Relaxed crystal structures

BaPd2Ag (R-3m), relaxed in r2SCAN:
{"group": "R-3m", "cell": {"a": 5.722, "c": 27.073}, "sites": [["Ba", "3a", 0, 0, 0], ["Ba", "6c", 0, 0, 0.1362], ["Ag", "3b", 0, 0, 0.5], ["Ag", "6c", 0, 0, 0.3332], ["Pd", "18h", 0.501, 0.499, 0.0828]]}

KPd2Ag (R-3m), relaxed in r2SCAN:
{"group": "R-3m", "cell": {"a": 5.55, "c": 27.286}, "sites": [["K", "3a", 0, 0, 0], ["K", "6c", 0, 0, 0.1411], ["Ag", "3b", 0, 0, 0.5], ["Ag", "6c", 0, 0, 0.3333], ["Pd", "18h", 0.5004, 0.4996, 0.0824]]}

CsPd2Ag (R-3m), relaxed in r2SCAN:
{"group": "R-3m", "cell": {"a": 5.808, "c": 27.473}, "sites": [["Cs", "3a", 0, 0, 0], ["Cs", "6c", 0, 0, 0.1395], ["Ag", "3b", 0, 0, 0.5], ["Ag", "6c", 0, 0, 0.3328], ["Pd", "18h", 0.4987, 0.5013, 0.0808]]}

SrLuPd2Ag (Pmmn), relaxed in r2SCAN:
{"group": "Pmmn", "origin": 2, "cell": {"a": 4.47, "b": 5.932, "c": 8.446}, "sites": [["Ag", "2a", 0.25, 0.25, 0.2864], ["Pd", "4e", 0.25, 0.4761, 0.7159], ["Sr", "2b", 0.25, 0.75, 0.0394], ["Lu", "2b", 0.25, 0.75, 0.4486]]}

SrMgPd2Ag (Pmmn), no spin, relaxed in r2SCAN:
{"group": "Pmmn", "origin": 2, "cell": {"a": 4.398, "b": 5.973, "c": 7.911}, "sites": [["Ag", "2a", 0.25, 0.25, 0.3134], ["Pd", "4e", 0.25, 0.4722, 0.7053], ["Sr", "2b", 0.25, 0.75, 0.034], ["Mg", "2b", 0.25, 0.75, 0.4418]]}

Na2Pd2Ag (Immm), relaxed in r2SCAN:
{"group": "Immm", "cell": {"a": 4.514, "b": 5.343, "c": 8.649}, "sites": [["Ag", "2a", 0, 0, 0], ["Pd", "4h", 0.5, 0.2591, 0], ["Na", "4j", 0, 0.5, 0.1986]]}

LiBa3Pd6Ag2 (R-3m), no spin, relaxed in r2SCAN:
{"group": "R-3m", "cell": {"a": 5.714, "c": 26.788}, "sites": [["Ba", "3a", 0, 0, 0], ["Ba", "6c", 0, 0, 0.1357], ["Li", "3b", 0, 0, 0.5], ["Ag", "6c", 0, 0, 0.3333], ["Pd", "18h", 0.4999, 0.5001, 0.084]]}

Ba4Pd9Ag4H2 (R-3m), relaxed in r2SCAN:
{"group": "R-3m", "cell": {"a": 5.666, "c": 40.979}, "sites": [["Ba", "6c", 0, 0, 0.048], ["Ba", "6c", 0, 0, 0.1448], ["Ag", "6c", 0, 0, 0.2786], ["Ag", "6c", 0, 0, 0.3879], ["Pd", "9e", 0.5, 0, 0], ["Pd", "18h", 0.5032, 0.4968, 0.1097], ["H", "6c", 0, 0, 0.4609]]}

Ba4Pd9Ag4 (R-3m), relaxed in r2SCAN:
{"group": "R-3m", "cell": {"a": 5.623, "c": 40.653}, "sites": [["Ba", "6c", 0, 0, 0.0493], ["Ba", "6c", 0, 0, 0.1456], ["Ag", "6c", 0, 0, 0.2779], ["Ag", "6c", 0, 0, 0.3887], ["Pd", "9e", 0.5, 0, 0], ["Pd", "18h", 0.5, 0.5, 0.1104]]}

Sr4Pd9Ag4H2 (R-3m), relaxed in r2SCAN:
{"group": "R-3m", "cell": {"a": 5.577, "c": 39.941}, "sites": [["Sr", "6c", 0, 0, 0.0484], ["Sr", "6c", 0, 0, 0.1464], ["Ag", "6c", 0, 0, 0.2771], ["Ag", "6c", 0, 0, 0.3895], ["Pd", "9e", 0.5, 0, 0], ["Pd", "18h", 0.503, 0.497, 0.1124], ["H", "6c", 0, 0, 0.465]]}

Ba4Pd9Ag4H2 (R-3m), no spin, relaxed in r2SCAN:
{"group": "R-3m", "cell": {"a": 5.659, "c": 41.699}, "sites": [["Ba", "6c", 0, 0, 0.0471], ["Ba", "6c", 0, 0, 0.1426], ["Ag", "6c", 0, 0, 0.2795], ["Ag", "6c", 0, 0, 0.3871], ["Pd", "9e", 0.5, 0, 0], ["Pd", "18h", 0.4963, 0.5037, 0.1079], ["H", "6c", 0, 0, 0.2089]]}
